Relaxed structures: I-42d MgSiAs2(100) on P63/mmc MoTe2(0001)

1 cell of MgSiAs2(100) on 6 of MoTe2(0001), with [010] along [1-100]; the film is strained by +4.1% and −0.3% in the plane and −1.5% along its normal. The learned potential PET-MAD placed the film on the substrate, for up to three pairs of terminations. DFT then relaxed up to 6 Å on each side of the interface, with the rest of the substrate held and the rest of the film rigid, and the same atoms of each slab alone.

The interface (32 As, 16 Mg, 24 Mo, 16 Si and 48 Te atoms), relaxed in r2SCAN+rVV10:
136
Lattice="0 6.1415 0 -10.6375 0 0 0 0 64" pbc="T T F"
Te -8.87 1.024 7.415
Te -5.324 1.024 7.415
Te -1.778 1.024 7.415
Te -7.097 4.094 7.415
Te -3.551 4.094 7.415
Te -0.005 4.094 7.415
Mo -7.099 2.048 9.205
Mo -3.553 2.048 9.205
Mo -0.007 2.048 9.205
Mo -8.871 5.119 9.205
Mo -5.326 5.119 9.205
Mo -1.78 5.119 9.205
Te -8.87 1.024 10.999
Te -5.325 1.024 10.999
Te -1.779 1.024 10.999
Te -7.098 4.094 10.999
Te -3.552 4.094 10.999
Te -0.006 4.094 10.999
Te -7.092 2.047 14.477
Te -3.546 2.047 14.477
Te 0 2.047 14.477
Te -8.865 5.118 14.477
Te -5.319 5.118 14.477
Te -1.773 5.118 14.477
Mo -8.865 1.024 16.272
Mo -5.319 1.024 16.272
Mo -1.773 1.024 16.272
Mo -7.092 4.094 16.272
Mo -3.546 4.094 16.272
Mo 0 4.094 16.272
Te -7.092 2.047 18.067
Te -3.546 2.047 18.067
Te 0 2.047 18.067
Te -8.865 5.118 18.067
Te -5.319 5.118 18.067
Te -1.773 5.118 18.067
Te -8.865 1.024 21.596
Te -5.319 1.024 21.596
Te -1.773 1.024 21.596
Te -7.092 4.094 21.596
Te -3.546 4.094 21.596
Te 0 4.094 21.596
Mo -7.092 2.047 23.392
Mo -3.546 2.047 23.392
Mo 0 2.047 23.392
Mo -8.865 5.118 23.392
Mo -5.319 5.118 23.392
Mo -1.773 5.118 23.392
Te -8.865 1.024 25.187
Te -5.319 1.024 25.187
Te -1.773 1.024 25.187
Te -7.092 4.094 25.187
Te -3.546 4.094 25.187
Te 0 4.094 25.187
Te -10.635 2.039 28.672
Te -7.077 2.02 28.682
Te -3.545 2.023 28.675
Te -8.851 5.101 28.655
Te -5.303 5.092 28.672
Te -1.773 5.107 28.672
Mo -8.866 0.991 30.456
Mo -5.302 0.98 30.476
Mo -1.772 1.011 30.464
Mo -10.623 4.103 30.455
Mo -7.083 4.085 30.459
Mo -3.537 4.064 30.472
Te -7.09 2.02 32.235
Te -10.629 2.062 32.241
Te -3.539 2.017 32.27
Te -8.85 5.097 32.261
Te -5.305 5.076 32.28
Te -1.767 5.114 32.256
Mg -8.8 1.941 34.755
As -2.288 3.776 35.486
As -10.4 0.152 35.552
As -5.289 0.857 35.582
As -7.479 3.804 35.941
Si -3.964 2.586 36.244
Mg -3.704 5.381 37.025
Mg -0.892 2.023 37.063
Si -9.067 5.194 37.099
Si -6.614 1.987 37.201
As -7.758 0.444 38.507
As -4.995 3.254 38.464
As -10.309 3.83 38.59
As -2.313 0.547 38.796
Mg -8.978 2.06 40.041
Si -3.633 2.066 40.039
Mg -6.286 5.134 40.043
Si -0.996 5.135 40.04
As -2.311 3.598 41.289
As -10.293 0.287 41.492
As -4.97 0.77 41.494
As -7.634 3.599 41.697
Si -6.315 2.064 42.945
Mg -0.968 2.063 42.948
Si -8.952 5.137 42.944
Mg -3.659 5.131 42.946
As -7.63 0.527 44.194
As -4.975 3.358 44.397
As -10.289 3.841 44.399
As -2.316 0.528 44.602
Si -3.633 2.066 45.849
Si -0.996 5.135 45.85
Mg -8.978 2.06 45.851
Mg -6.286 5.134 45.853
As -2.311 3.598 47.099
As -10.293 0.287 47.302
As -4.97 0.77 47.304
As -7.634 3.599 47.507
Si -6.315 2.064 48.755
Mg -0.968 2.063 48.758
Si -8.952 5.137 48.754
Mg -3.659 5.131 48.756
As -7.63 0.527 50.004
As -4.975 3.358 50.207
As -10.289 3.841 50.209
As -2.316 0.528 50.412
Mg -8.978 2.06 51.661
Si -3.633 2.066 51.659
Mg -6.286 5.134 51.663
Si -0.996 5.135 51.66
As -2.322 3.631 52.927
As -4.934 0.753 53.127
As -10.323 0.216 53.214
As -7.474 3.49 53.171
Si -8.655 5.097 54.365
Si -6.162 2.111 54.632
Mg -0.937 2.318 54.716
Mg -3.725 5.11 54.728
Si -0.585 5.718 55.535
As -7.806 0.734 55.714
As -9.875 3.93 56.053
As -4.89 3.226 56.219
As -2.274 0.714 56.314
Mg -6.921 4.649 56.61

The strained slab of I-42d MgSiAs2(100) alone (32 As, 16 Mg and 16 Si atoms), relaxed in r2SCAN+rVV10:
64
Lattice="0 6.1415 0 -10.6375 0 0 0 0 34.56" pbc="T T F"
Mg -8.374 1.577 6.474
As -2.385 3.763 6.792
As -10.371 0.127 6.91
As -5.404 0.839 7.037
As -7.448 3.775 7.418
Si -4.091 2.647 7.559
Mg -0.903 2.037 8.397
Mg -3.688 5.381 8.416
Si -9.089 5.183 8.51
Si -6.592 1.991 8.748
As -4.973 3.269 9.924
As -7.782 0.411 9.966
As -10.329 3.812 9.999
As -2.3 0.553 10.202
Mg -8.978 2.05 11.468
Si -3.633 2.056 11.466
Mg -6.287 5.124 11.47
Si -0.997 5.125 11.467
As -2.312 3.587 12.716
As -10.294 0.277 12.919
As -4.97 0.76 12.921
As -7.635 3.589 13.124
Si -6.315 2.054 14.372
Mg -0.968 2.053 14.375
Si -8.952 5.127 14.371
Mg -3.659 5.121 14.373
As -7.63 0.517 15.621
As -4.975 3.348 15.825
As -10.289 3.831 15.826
As -2.316 0.518 16.029
Mg -8.978 2.05 17.278
Si -3.633 2.056 17.276
Mg -6.287 5.124 17.28
Si -0.997 5.125 17.277
As -2.312 3.587 18.526
As -10.294 0.277 18.73
As -4.97 0.76 18.732
As -7.635 3.589 18.934
Si -6.315 2.054 20.182
Mg -0.968 2.053 20.186
Si -8.952 5.127 20.181
Mg -3.659 5.121 20.183
As -7.63 0.517 21.431
As -4.975 3.348 21.634
As -10.289 3.831 21.636
As -2.316 0.518 21.839
Mg -8.978 2.05 23.088
Si -3.633 2.056 23.086
Mg -6.287 5.124 23.091
Si -0.997 5.125 23.087
As -2.322 3.621 24.354
As -10.323 0.206 24.641
As -4.935 0.743 24.555
As -7.475 3.479 24.599
Si -8.655 5.087 25.793
Si -6.162 2.101 26.059
Mg -0.938 2.308 26.144
Mg -3.725 5.1 26.156
Si -0.585 5.708 26.963
As -7.806 0.724 27.142
As -9.876 3.92 27.481
As -4.89 3.216 27.647
As -2.275 0.704 27.742
Mg -6.921 4.639 28.037

The interface (32 As, 16 Mg, 24 Mo, 16 Si and 48 Te atoms), relaxed in r2SCAN+rVV10:
136
Lattice="0 6.1415 0 -10.6375 0 0 0 0 64" pbc="T T F"
Te -8.87 1.024 6.955
Te -5.324 1.024 6.955
Te -1.778 1.024 6.955
Te -7.097 4.094 6.955
Te -3.551 4.094 6.955
Te -0.005 4.094 6.955
Mo -7.099 2.048 8.744
Mo -3.553 2.048 8.744
Mo -0.007 2.048 8.744
Mo -8.871 5.119 8.744
Mo -5.326 5.119 8.744
Mo -1.78 5.119 8.744
Te -8.87 1.024 10.538
Te -5.325 1.024 10.538
Te -1.779 1.024 10.538
Te -7.098 4.094 10.538
Te -3.552 4.094 10.538
Te -0.006 4.094 10.538
Te -7.092 2.047 14.016
Te -3.546 2.047 14.016
Te 0 2.047 14.016
Te -8.865 5.118 14.016
Te -5.319 5.118 14.016
Te -1.773 5.118 14.016
Mo -8.865 1.024 15.812
Mo -5.319 1.024 15.812
Mo -1.773 1.024 15.812
Mo -7.092 4.094 15.812
Mo -3.546 4.094 15.812
Mo 0 4.094 15.812
Te -7.092 2.047 17.607
Te -3.546 2.047 17.607
Te 0 2.047 17.607
Te -8.865 5.118 17.607
Te -5.319 5.118 17.607
Te -1.773 5.118 17.607
Te -8.865 1.024 21.136
Te -5.319 1.024 21.136
Te -1.773 1.024 21.136
Te -7.092 4.094 21.136
Te -3.546 4.094 21.136
Te 0 4.094 21.136
Mo -7.092 2.047 22.931
Mo -3.546 2.047 22.931
Mo 0 2.047 22.931
Mo -8.865 5.118 22.931
Mo -5.319 5.118 22.931
Mo -1.773 5.118 22.931
Te -8.865 1.024 24.727
Te -5.319 1.024 24.727
Te -1.773 1.024 24.727
Te -7.092 4.094 24.727
Te -3.546 4.094 24.727
Te 0 4.094 24.727
Te -7.089 2.063 28.21
Te -3.58 2.056 28.203
Te -0.003 2.073 28.184
Te -8.858 5.136 28.204
Te -5.343 5.141 28.205
Te -1.797 5.142 28.176
Mo -8.867 1.049 29.989
Mo -5.345 1.028 30.024
Mo -1.779 1.046 29.972
Mo -7.086 4.095 30.009
Mo -3.572 4.115 29.974
Mo -0.025 4.136 29.973
Te -0.013 2.089 31.742
Te -7.122 2.052 31.827
Te -3.547 2.072 31.77
Te -8.873 5.134 31.761
Te -5.314 5.114 31.814
Te -1.804 5.154 31.76
As -10.486 0.04 34.326
As -1.985 3.117 34.544
Mg -8.36 1.796 35.011
Si -9.485 4.248 35.392
Mg -4.235 4.072 35.488
Si -1.512 1.133 35.582
As -3.324 0.064 36.664
As -0.61 3.229 36.693
As -8.275 5.789 36.694
As -6.083 2.816 36.806
Mg -9.83 1.294 38.123
Si -4.635 1.41 38.105
Si -7.11 4.471 38.202
Mg -2.11 4.574 38.294
As -5.814 5.999 39.449
As -3.246 2.665 39.596
As -8.56 3.148 39.598
As -0.588 5.976 39.8
Mg -7.249 1.367 41.05
Si -1.905 1.373 41.048
Si -9.906 4.442 41.048
Mg -4.558 4.441 41.052
As -0.583 2.904 42.298
As -3.242 0.077 42.503
As -8.565 5.736 42.501
As -5.906 2.906 42.706
Mg -9.877 1.37 43.957
Si -4.587 1.371 43.953
Si -7.224 4.444 43.953
Mg -1.931 4.438 43.955
As -5.902 5.975 45.203
As -3.246 2.665 45.406
As -8.56 3.148 45.408
As -0.588 5.976 45.611
Mg -7.249 1.367 46.86
Si -1.905 1.373 46.858
Si -9.906 4.442 46.858
Mg -4.558 4.441 46.862
As -0.583 2.904 48.108
As -3.242 0.077 48.313
As -8.565 5.736 48.311
As -5.906 2.906 48.516
Mg -9.877 1.37 49.767
Si -4.587 1.371 49.764
Si -7.224 4.444 49.763
Mg -1.931 4.438 49.765
As -5.902 5.975 51.013
As -3.246 2.665 51.216
As -8.56 3.148 51.218
As -0.588 5.976 51.42
Mg -4.377 4.645 52.504
Mg -7.239 1.345 52.698
Si -1.898 1.337 52.701
Si -9.922 4.449 52.686
As -0.634 2.921 53.969
As -5.768 3.161 54.018
As -8.631 5.661 54.242
As -3.229 0.156 54.27
Mg -2.832 3.814 55.157
Mg -9.403 1.709 55.364
Si -4.508 1.774 55.522
Si -7.024 4.448 55.568
As -6.102 0.595 56.866
As -7.687 2.589 57.082

The strained slab of I-42d MgSiAs2(100) alone (32 As, 16 Mg and 16 Si atoms), relaxed in r2SCAN+rVV10:
64
Lattice="0 6.1415 0 -10.6375 0 0 0 0 38.4" pbc="T T F"
As -3.336 2.346 7.348
As -0.738 5.975 7.98
Mg -2.854 4.51 8.59
Mg -5.107 1.591 8.998
Si -2.017 1.517 9.072
Si -10.292 4.826 9.654
As -0.619 2.906 10.495
As -8.388 5.816 10.463
As -3.369 0.192 10.572
As -5.721 3.14 10.897
Mg -9.806 1.332 12.062
Si -4.717 1.428 12.143
Si -7.28 4.459 12.072
Mg -2.095 4.504 12.108
As -5.966 5.972 13.367
As -3.276 2.665 13.537
As -8.59 3.148 13.539
As -0.617 5.976 13.741
Mg -7.279 1.367 14.99
Si -1.934 1.373 14.989
Si -9.935 4.442 14.989
Mg -4.588 4.441 14.993
As -0.613 2.904 16.238
As -3.271 0.077 16.444
As -8.595 5.736 16.442
As -5.936 2.906 16.646
Mg -9.906 1.37 17.898
Si -4.616 1.371 17.894
Si -7.253 4.444 17.894
Mg -1.96 4.438 17.895
As -5.931 5.975 19.143
As -3.276 2.665 19.347
As -8.59 3.148 19.349
As -0.617 5.976 19.551
Mg -7.279 1.367 20.8
Si -1.934 1.373 20.799
Si -9.935 4.442 20.799
Mg -4.588 4.441 20.803
As -0.613 2.904 22.048
As -3.271 0.077 22.254
As -8.595 5.736 22.252
As -5.936 2.906 22.456
Mg -9.906 1.37 23.708
Si -4.616 1.371 23.704
Si -7.253 4.444 23.704
Mg -1.96 4.438 23.705
As -5.931 5.975 24.953
As -3.276 2.665 25.157
As -8.59 3.148 25.159
As -0.617 5.976 25.361
Mg -4.407 4.645 26.445
Mg -7.269 1.345 26.638
Si -1.928 1.337 26.641
Si -9.951 4.449 26.626
As -0.664 2.921 27.91
As -5.798 3.161 27.959
As -3.259 0.156 28.21
As -8.661 5.661 28.183
Mg -2.862 3.814 29.098
Mg -9.432 1.709 29.305
Si -4.537 1.774 29.463
Si -7.054 4.448 29.508
As -6.132 0.595 30.807
As -7.716 2.589 31.023
